Relaxed structures from a DFT study of the etch step NF3(g) → 2 F (each on 1 Ti) + NF (on 2 Ti) (NF3 breaking its N-F bond) on bare TiN(100)

They can include metastable forms and reference structures, such as a clean host or a free molecule. Learned potentials proposed many of the starting structures, and made any amorphous part.

A slab (F3N53Ti52), relaxed in r2SCAN+rVV10 with the first 52 atoms held:
108
Lattice="10.77 0 0 0 10.77 0 0 0 25" pbc="T T F"
N 0 0 6
Ti 2.071 0.414 6
N 4.142 0.828 6
Ti 6.213 1.243 6
N 8.285 1.657 6
Ti 10.356 2.071 6
N 1.657 2.485 6
Ti 3.728 2.9 6
N 5.799 3.314 6
Ti 7.87 3.728 6
N 9.941 4.142 6
Ti 1.243 4.557 6
N 3.314 4.971 6
Ti 5.385 5.385 6
N 7.456 5.799 6
Ti 9.527 6.213 6
N 0.828 6.628 6
Ti 2.9 7.042 6
N 4.971 7.456 6
Ti 7.042 7.87 6
N 9.113 8.285 6
Ti 0.414 8.699 6
N 2.485 9.113 6
Ti 4.557 9.527 6
N 6.628 9.941 6
Ti 8.699 10.356 6
Ti 0 0 8.112
N 2.071 0.414 8.112
Ti 4.142 0.828 8.112
N 6.213 1.243 8.112
Ti 8.285 1.657 8.112
N 10.356 2.071 8.112
Ti 1.657 2.485 8.112
N 3.728 2.9 8.112
Ti 5.799 3.314 8.112
N 7.87 3.728 8.112
Ti 9.941 4.142 8.112
N 1.243 4.557 8.112
Ti 3.314 4.971 8.112
N 5.385 5.385 8.112
Ti 7.456 5.799 8.112
N 9.527 6.213 8.112
Ti 0.828 6.628 8.112
N 2.9 7.042 8.112
Ti 4.971 7.456 8.112
N 7.042 7.87 8.112
Ti 9.113 8.285 8.112
N 0.414 8.699 8.112
Ti 2.485 9.113 8.112
N 4.557 9.527 8.112
Ti 6.628 9.941 8.112
N 8.699 10.356 8.112
Ti 2.071 0.411 10.225
N 4.142 0.828 10.241
Ti 6.213 1.243 10.226
N 8.286 1.657 10.241
Ti 10.356 2.074 10.224
N 1.656 2.487 10.243
Ti 3.727 2.899 10.226
N 5.799 3.315 10.241
Ti 7.87 3.729 10.227
N 9.941 4.144 10.243
Ti 1.24 4.571 10.24
N 3.312 4.971 10.243
Ti 5.382 5.385 10.224
N 7.458 5.8 10.242
Ti 9.542 6.216 10.24
N 0.829 6.627 10.226
Ti 2.885 7.039 10.24
N 4.969 7.455 10.243
Ti 7.046 7.87 10.225
N 9.114 8.284 10.242
Ti 0.417 8.684 10.241
N 2.485 9.112 10.242
Ti 4.556 9.526 10.227
N 6.628 9.941 10.241
Ti 8.7 10.355 10.227
N 0.001 10.768 10.243
Ti 0 0 12.237
Ti 4.142 0.83 12.236
Ti 8.284 1.656 12.236
Ti 1.656 2.485 12.237
Ti 5.8 3.314 12.236
Ti 9.94 4.137 12.238
Ti 3.317 4.966 12.238
Ti 7.456 5.799 12.237
Ti 4.972 7.455 12.237
Ti 9.106 8.287 12.239
Ti 2.492 9.118 12.238
Ti 6.626 9.942 12.236
Ti 0.826 6.633 12.278
N 2.072 0.416 12.391
N 6.213 1.243 12.391
N 10.355 2.07 12.391
N 3.729 2.899 12.392
N 7.869 3.727 12.391
N 1.245 4.547 12.389
N 5.386 5.384 12.391
N 9.517 6.211 12.387
N 2.91 7.044 12.387
N 7.04 7.87 12.392
N 0.412 8.71 12.387
N 4.558 9.528 12.392
N 8.698 10.357 12.391
N 0.759 6.818 14.644
F 10.353 7.339 15.172
F 1.706 7.654 15.217
F 0.912 5.667 15.397
